Relaxed structures: P213 PtAl(100) on Pm-3m PdCu3(110)

5 cells of PtAl(100) on 6 of PdCu3(110), with [02-1] along [1-10]; the film is strained by +1.0% and −4.8% in the plane and +2.1% along its normal. The learned potential PET-MAD placed the film on the substrate, for up to three pairs of terminations. DFT then relaxed up to 6 Å on each side of the interface, with the rest of the substrate held and the rest of the film rigid, and the same atoms of each slab alone.

The interface (50 Al, 90 Cu, 30 Pd and 50 Pt atoms), relaxed in r2SCAN+rVV10:
220
Lattice="0 10.3669 0 -10.9957 0 0 0 0 38.4" pbc="T T F"
Cu -9.165 1.351 7.247
Cu -5.5 1.351 7.247
Cu -1.835 1.351 7.247
Cu -9.165 3.83 7.247
Cu -5.5 3.83 7.247
Cu -1.835 3.83 7.247
Cu -9.165 6.534 7.247
Cu -5.5 6.534 7.247
Cu -1.835 6.534 7.247
Cu -9.165 9.013 7.247
Cu -5.5 9.013 7.247
Cu -1.835 9.013 7.247
Pd -7.332 -0.001 8.35
Pd -3.666 -0.001 8.35
Pd -0.001 -0.001 8.35
Cu -7.332 2.591 8.367
Cu -3.666 2.591 8.367
Cu -0.001 2.591 8.367
Pd -7.332 5.183 8.35
Pd -3.666 5.183 8.35
Pd -0.001 5.183 8.35
Cu -7.332 7.775 8.367
Cu -3.666 7.775 8.367
Cu -0.001 7.775 8.367
Cu -9.163 1.292 9.706
Cu -5.498 1.292 9.706
Cu -1.832 1.292 9.706
Cu -9.163 3.892 9.707
Cu -5.498 3.892 9.707
Cu -1.833 3.892 9.707
Cu -9.163 6.476 9.706
Cu -5.498 6.476 9.706
Cu -1.832 6.476 9.706
Cu -9.163 9.075 9.707
Cu -5.498 9.075 9.707
Cu -1.833 9.075 9.707
Cu -7.33 0 10.966
Cu -3.665 0 10.966
Cu 0 0 10.966
Pd -7.33 2.591 10.977
Pd -3.665 2.591 10.977
Pd 0.001 2.591 10.977
Cu -7.33 5.183 10.966
Cu -3.665 5.183 10.966
Cu 0 5.183 10.966
Pd -7.33 7.775 10.977
Pd -3.665 7.775 10.977
Pd 0.001 7.775 10.977
Cu -9.163 1.296 12.247
Cu -5.498 1.296 12.247
Cu -1.833 1.296 12.247
Cu -9.163 3.888 12.247
Cu -5.498 3.888 12.247
Cu -1.833 3.888 12.247
Cu -9.163 6.479 12.247
Cu -5.498 6.479 12.247
Cu -1.833 6.479 12.247
Cu -9.163 9.071 12.247
Cu -5.498 9.071 12.247
Cu -1.833 9.071 12.247
Pd -7.331 0 13.543
Pd -3.665 0 13.543
Pd 0 0 13.543
Cu -7.331 2.592 13.543
Cu -3.665 2.592 13.543
Cu 0 2.592 13.543
Pd -7.331 5.183 13.543
Pd -3.665 5.183 13.543
Pd 0 5.183 13.543
Cu -7.331 7.775 13.543
Cu -3.665 7.775 13.543
Cu 0 7.775 13.543
Cu -5.489 3.887 14.734
Cu -1.842 6.494 14.73
Cu -9.182 1.34 14.783
Cu -5.503 1.26 14.774
Cu -1.81 3.87 14.837
Cu -5.532 6.535 14.844
Cu -9.182 9.036 14.824
Cu -1.808 9.081 14.827
Cu -1.788 1.294 14.876
Cu -9.179 3.914 14.883
Cu -9.149 6.467 14.871
Cu -5.518 9.08 14.931
Pd -7.278 2.618 16.018
Cu -3.73 5.163 16.024
Cu -7.436 10.35 16.043
Cu -10.892 0.028 16.135
Pd -3.71 2.52 16.068
Pd -0.018 7.702 16.088
Pd -10.958 2.606 16.241
Cu -7.372 5.246 16.165
Pd -3.629 7.811 16.161
Cu -3.591 10.333 16.171
Cu -10.938 5.128 16.279
Pd -7.413 7.815 16.277
Cu -1.909 6.305 17.117
Cu -5.547 3.905 17.192
Cu -5.521 0.98 17.255
Cu -8.975 1.458 17.312
Cu -1.961 3.802 17.348
Cu -5.507 6.54 17.36
Cu -1.656 9.223 17.373
Cu -1.827 1.347 17.518
Cu -9.4 8.937 17.543
Cu -8.986 3.958 17.573
Cu -9.284 6.407 17.71
Cu -5.395 8.92 17.68
Cu -4.049 2.366 18.549
Cu -6.951 2.488 18.519
Pd -7.466 10.159 18.538
Pd -3.918 5.071 18.564
Cu -0.406 7.581 18.605
Pd -10.677 0.513 18.72
Cu -10.89 3.093 18.823
Pd -7.054 5.198 18.847
Cu -3.071 7.661 18.786
Pd -3.488 10.228 18.844
Cu -7.521 7.705 18.891
Pd -1.214 5.25 19.213
Pt -9.672 5.309 20.234
Pt -5.259 7.434 20.223
Al -1.338 1.543 20.297
Al -5.573 9.963 20.27
Al -9.854 7.83 20.367
Pt -0.992 9.359 20.413
Al -7.855 3.656 20.498
Pt -7.538 1.251 20.635
Pt -3.067 3.346 20.559
Al -3.277 5.879 20.664
Al -9.772 0.079 21.218
Al -7.49 6.347 21.193
Al -5.314 2.249 21.267
Pt -10.036 2.574 21.305
Pt -5.532 4.735 21.331
Al -3.162 8.504 21.289
Pt -7.767 8.865 21.305
Pt -3.437 0.636 21.445
Al -0.848 4.249 21.413
Pt -1.137 6.806 21.488
Al -9.302 4.557 22.826
Pt -9.498 7.032 22.847
Al -7.087 0.407 22.944
Pt -0.733 0.829 22.877
Al -2.666 2.502 22.946
Pt -7.33 2.936 22.917
Al -4.921 6.659 22.863
Al -0.487 8.732 22.904
Pt -5.159 9.122 22.86
Pt -2.921 4.989 22.983
Pt -4.908 1.472 23.839
Al -9.528 1.875 23.801
Al -5.139 3.975 23.826
Pt -7.099 5.616 23.792
Pt -2.715 7.692 23.828
Al -7.337 8.102 23.797
Pt -9.292 9.742 23.812
Al -2.946 10.178 23.834
Pt -0.458 3.529 23.855
Al -0.713 6.042 23.865
Pt -7.511 1.189 25.373
Al -1.155 1.588 25.38
Pt -3.108 3.262 25.384
Al -7.753 3.68 25.374
Pt -9.691 5.334 25.365
Al -3.364 5.758 25.402
Pt -5.318 7.407 25.363
Al -9.939 7.815 25.368
Pt -0.906 9.474 25.368
Al -5.554 9.886 25.372
Al -9.712 0.144 26.3
Pt -3.363 0.564 26.299
Al -5.313 2.217 26.3
Pt -9.961 2.637 26.299
Al -0.915 4.29 26.3
Pt -5.562 4.711 26.299
Al -7.513 6.364 26.3
Pt -1.164 6.784 26.299
Al -3.114 8.437 26.3
Pt -7.762 8.857 26.299
Pt -0.739 0.842 27.829
Pt -7.337 2.916 27.829
Pt -2.938 4.989 27.829
Pt -9.536 7.062 27.829
Pt -5.138 9.136 27.829
Al -7.113 0.415 27.852
Al -2.715 2.488 27.852
Al -9.312 4.562 27.852
Al -4.914 6.635 27.852
Al -0.515 8.709 27.852
Pt -4.897 1.427 28.712
Pt -0.499 3.5 28.712
Pt -7.097 5.574 28.712
Pt -2.698 7.647 28.712
Pt -9.296 9.72 28.712
Al -9.514 1.87 28.785
Al -5.116 3.944 28.785
Al -0.718 6.017 28.785
Al -7.315 8.091 28.785
Al -2.917 10.164 28.785
Pt -7.486 1.153 30.298
Pt -3.088 3.227 30.298
Pt -9.686 5.3 30.298
Pt -5.287 7.373 30.298
Pt -0.889 9.447 30.298
Al -1.125 1.56 30.415
Al -7.722 3.634 30.415
Al -3.324 5.707 30.415
Al -9.921 7.78 30.415
Al -5.523 9.854 30.415
Pt -3.385 0.531 31.134
Pt -9.982 2.605 31.134
Pt -5.584 4.678 31.134
Pt -1.185 6.751 31.134
Pt -7.783 8.825 31.134
Al -9.72 0.146 31.194
Al -5.322 2.22 31.194
Al -0.923 4.293 31.194
Al -7.521 6.366 31.194
Al -3.123 8.44 31.194

The strained slab of P213 PtAl(100) alone (50 Al and 50 Pt atoms), relaxed in r2SCAN+rVV10:
100
Lattice="0 10.3669 0 -10.9957 0 0 0 0 24" pbc="T T F"
Pt -7.462 1.208 6.711
Al -1.177 1.636 6.661
Pt -3.064 3.281 6.711
Al -7.774 3.709 6.661
Pt -9.661 5.354 6.711
Al -3.376 5.783 6.661
Pt -5.263 7.428 6.711
Al -9.973 7.856 6.661
Pt -0.865 9.501 6.711
Al -5.575 9.93 6.661
Al -9.677 0.132 7.405
Al -5.279 2.206 7.405
Al -0.88 4.279 7.405
Al -7.478 6.353 7.405
Al -3.079 8.426 7.405
Pt -3.362 0.539 7.503
Pt -9.959 2.612 7.503
Pt -5.561 4.686 7.503
Pt -1.162 6.759 7.503
Pt -7.76 8.833 7.503
Al -7.095 0.42 9.08
Pt -0.729 0.852 9.113
Al -2.697 2.493 9.079
Pt -7.327 2.926 9.113
Al -9.294 4.566 9.079
Pt -2.928 4.999 9.113
Al -4.896 6.64 9.079
Pt -9.526 7.072 9.113
Al -0.498 8.713 9.079
Pt -5.127 9.146 9.113
Pt -4.895 1.483 9.977
Al -9.531 1.899 9.987
Pt -0.496 3.557 9.978
Al -5.132 3.973 9.987
Pt -7.094 5.63 9.977
Al -0.734 6.046 9.987
Pt -2.695 7.704 9.977
Al -7.331 8.12 9.987
Pt -9.293 9.777 9.978
Al -2.933 10.193 9.987
Pt -7.511 1.193 11.547
Pt -3.113 3.267 11.547
Pt -9.71 5.34 11.547
Pt -5.312 7.413 11.547
Pt -0.914 9.487 11.547
Al -1.16 1.613 11.554
Al -7.757 3.686 11.554
Al -3.359 5.759 11.554
Al -9.956 7.833 11.554
Al -5.558 9.906 11.554
Al -9.72 0.149 12.467
Pt -3.371 0.57 12.466
Al -5.322 2.223 12.467
Pt -9.969 2.643 12.466
Al -0.923 4.296 12.467
Pt -5.571 4.716 12.466
Al -7.521 6.369 12.467
Pt -1.172 6.79 12.466
Al -3.122 8.443 12.467
Pt -7.77 8.863 12.466
Al -7.121 0.421 14.019
Pt -0.747 0.848 13.996
Al -2.723 2.494 14.019
Pt -7.345 2.921 13.996
Al -9.32 4.567 14.019
Pt -2.946 4.995 13.996
Al -4.922 6.641 14.019
Pt -9.544 7.068 13.996
Al -0.523 8.714 14.019
Pt -5.146 9.142 13.996
Pt -4.905 1.433 14.879
Pt -0.507 3.506 14.879
Pt -7.105 5.579 14.879
Pt -2.706 7.653 14.879
Pt -9.304 9.726 14.879
Al -9.522 1.876 14.952
Al -5.124 3.949 14.952
Al -0.726 6.023 14.952
Al -7.323 8.096 14.952
Al -2.925 10.169 14.952
Pt -7.494 1.159 16.465
Pt -3.096 3.232 16.465
Pt -9.694 5.306 16.465
Pt -5.295 7.379 16.465
Pt -0.897 9.452 16.465
Al -1.133 1.566 16.582
Al -7.73 3.639 16.582
Al -3.332 5.712 16.582
Al -9.929 7.786 16.582
Al -5.531 9.859 16.582
Pt -3.393 0.537 17.301
Pt -9.99 2.61 17.301
Pt -5.592 4.684 17.301
Pt -1.193 6.757 17.301
Pt -7.791 8.83 17.301
Al -9.728 0.152 17.361
Al -5.33 2.225 17.361
Al -0.931 4.299 17.361
Al -7.529 6.372 17.361
Al -3.131 8.445 17.361

The interface (50 Al, 90 Cu, 30 Pd and 50 Pt atoms), relaxed in r2SCAN+rVV10:
220
Lattice="0 10.3669 0 -10.9957 0 0 0 0 38.4" pbc="T T F"
Pd -7.331 2.589 7.259
Pd -3.666 2.589 7.259
Pd -0.001 2.589 7.259
Cu -7.331 5.181 7.332
Cu -3.665 5.181 7.332
Cu 0 5.181 7.332
Pd -7.331 7.773 7.259
Pd -3.666 7.773 7.259
Pd -0.001 7.773 7.259
Cu -7.331 10.364 7.332
Cu -3.665 10.364 7.332
Cu 0 10.364 7.332
Cu -9.164 1.3 8.505
Cu -5.499 1.3 8.505
Cu -1.834 1.3 8.505
Cu -9.163 3.884 8.502
Cu -5.497 3.884 8.502
Cu -1.832 3.884 8.502
Cu -9.164 6.484 8.505
Cu -5.499 6.484 8.505
Cu -1.834 6.484 8.505
Cu -9.163 9.067 8.502
Cu -5.497 9.067 8.502
Cu -1.832 9.067 8.502
Pd -7.33 0 9.826
Pd -3.665 0 9.826
Pd 0 0 9.826
Cu -7.333 2.591 9.806
Cu -3.667 2.591 9.806
Cu -0.002 2.591 9.806
Pd -7.33 5.183 9.826
Pd -3.665 5.183 9.826
Pd 0 5.183 9.826
Cu -7.333 7.775 9.806
Cu -3.667 7.775 9.806
Cu -0.002 7.775 9.806
Cu -9.163 1.299 11.1
Cu -5.498 1.299 11.1
Cu -1.833 1.299 11.1
Cu -9.164 3.886 11.102
Cu -5.498 3.886 11.102
Cu -1.833 3.886 11.102
Cu -9.163 6.482 11.1
Cu -5.498 6.482 11.1
Cu -1.833 6.482 11.1
Cu -9.164 9.07 11.102
Cu -5.498 9.07 11.102
Cu -1.833 9.07 11.102
Cu -7.331 0 12.371
Cu -3.665 0 12.371
Cu 0 0 12.371
Pd -7.331 2.592 12.371
Pd -3.665 2.592 12.371
Pd 0 2.592 12.371
Cu -7.331 5.183 12.371
Cu -3.665 5.183 12.371
Cu 0 5.183 12.371
Pd -7.331 7.775 12.371
Pd -3.665 7.775 12.371
Pd 0 7.775 12.371
Cu -9.163 1.296 13.667
Cu -5.498 1.296 13.667
Cu -1.833 1.296 13.667
Cu -9.163 3.888 13.667
Cu -5.498 3.888 13.667
Cu -1.833 3.888 13.667
Cu -9.163 6.479 13.667
Cu -5.498 6.479 13.667
Cu -1.833 6.479 13.667
Cu -9.163 9.071 13.667
Cu -5.498 9.071 13.667
Cu -1.833 9.071 13.667
Pd -3.662 0.009 14.901
Cu -7.286 2.585 14.935
Cu -0.022 2.601 14.893
Pd -7.319 5.176 14.862
Pd -0.018 10.335 14.905
Pd -7.309 0.013 14.976
Cu -3.682 2.607 15.013
Pd -3.656 5.175 14.983
Pd -0.024 5.216 14.968
Cu -10.993 7.774 15.031
Cu -7.309 7.784 14.954
Cu -3.696 7.758 14.998
Cu -1.826 1.358 16.129
Cu -9.196 3.852 16.093
Cu -9.214 1.23 16.153
Cu -5.505 6.399 16.187
Cu -9.139 6.54 16.229
Cu -1.876 8.97 16.184
Cu -5.447 9.145 16.223
Cu -1.824 3.951 16.285
Cu -9.125 9.05 16.319
Cu -5.421 1.32 16.363
Cu -5.483 3.845 16.372
Cu -1.889 6.513 16.377
Cu -7.475 5.092 17.275
Cu -3.487 0.099 17.394
Pd -10.986 2.582 17.419
Cu -0.059 10.212 17.396
Pd -7.451 2.464 17.46
Cu -10.962 5.261 17.543
Pd -7.139 7.787 17.524
Cu -7.258 10.329 17.582
Pd -3.503 2.668 17.734
Cu -3.699 5.171 17.658
Pd -3.989 7.741 17.736
Pd -10.921 7.736 17.768
Cu -9.283 3.873 18.545
Cu -9.313 0.889 18.59
Cu -1.598 1.193 18.562
Cu -1.993 9 18.593
Cu -5.809 5.99 18.663
Cu -8.816 6.361 18.816
Cu -5.208 9.783 18.775
Cu -1.602 4.112 18.888
Cu -2.05 6.545 18.911
Cu -8.902 8.888 18.948
Cu -5.509 1.912 18.963
Cu -6.936 3.996 19.316
Pt -4.389 4.177 20.204
Al -0.181 8.74 20.24
Al -6.976 0.397 20.273
Pt -10.922 6.198 20.299
Al -4.402 6.736 20.32
Pt -6.521 8.243 20.293
Al -2.563 2.478 20.399
Pt -8.733 2.225 20.529
Pt -2.231 0.018 20.599
Al -8.991 4.693 20.703
Al -10.989 1.052 21.195
Al -2.172 5.147 21.221
Pt -0.262 3.513 21.295
Pt -6.754 5.624 21.343
Al -8.736 7.318 21.253
Pt -2.357 7.673 21.317
Al -4.4 9.268 21.301
Pt -9.095 9.821 21.329
Pt -4.652 1.407 21.352
Al -6.497 3.06 21.449
Al -3.951 3.382 22.819
Pt -4.165 5.852 22.814
Al -6.137 7.54 22.837
Pt -10.777 7.938 22.816
Pt -6.414 10.006 22.837
Al -8.34 1.31 22.908
Pt -1.995 1.744 22.878
Al -10.584 5.462 22.854
Al -1.728 9.592 22.918
Pt -8.584 3.8 22.97
Pt -10.553 0.283 23.799
Al -4.188 0.684 23.802
Pt -6.118 2.346 23.847
Al -10.803 2.778 23.794
Pt -1.757 4.426 23.792
Al -6.364 4.868 23.81
Pt -8.338 6.503 23.78
Al -1.982 6.915 23.781
Pt -3.945 8.55 23.801
Al -8.599 8.992 23.788
Pt -2.165 0.001 25.34
Al -6.816 0.397 25.346
Al -2.415 2.49 25.349
Pt -4.358 4.152 25.337
Pt -10.967 6.226 25.336
Al -4.606 6.628 25.338
Pt -6.565 8.285 25.328
Al -0.204 8.704 25.337
Pt -8.768 2.071 25.358
Al -9.017 4.577 25.372
Al -10.969 1.03 26.271
Pt -4.62 1.45 26.27
Al -6.57 3.103 26.271
Pt -0.222 3.523 26.27
Al -2.172 5.176 26.271
Pt -6.819 5.596 26.27
Al -8.769 7.25 26.271
Pt -2.421 7.67 26.27
Al -4.371 9.323 26.271
Pt -9.018 9.743 26.27
Al -8.37 1.301 27.824
Pt -1.996 1.728 27.8
Al -3.971 3.374 27.824
Pt -8.594 3.801 27.8
Al -10.569 5.448 27.824
Pt -4.195 5.875 27.8
Al -6.17 7.521 27.824
Pt -10.793 7.948 27.8
Al -1.772 9.594 27.824
Pt -6.394 10.022 27.8
Pt -10.552 0.239 28.683
Pt -6.154 2.313 28.683
Pt -1.756 4.386 28.683
Pt -8.353 6.459 28.683
Pt -3.955 8.533 28.683
Al -4.173 0.683 28.756
Al -10.771 2.756 28.756
Al -6.373 4.83 28.756
Al -1.974 6.903 28.756
Al -8.572 8.976 28.756
Pt -8.743 2.039 30.27
Pt -4.345 4.112 30.27
Pt -10.942 6.186 30.27
Pt -6.544 8.259 30.27
Pt -2.146 10.333 30.27
Al -6.78 0.372 30.387
Al -2.381 2.446 30.387
Al -8.979 4.519 30.387
Al -4.581 6.593 30.387
Al -0.182 8.666 30.387
Pt -4.641 1.417 31.106
Pt -0.243 3.49 31.106
Pt -6.84 5.564 31.106
Pt -2.442 7.637 31.106
Pt -9.04 9.71 31.106
Al -10.977 1.032 31.165
Al -6.578 3.105 31.165
Al -2.18 5.179 31.165
Al -8.777 7.252 31.165
Al -4.379 9.326 31.165
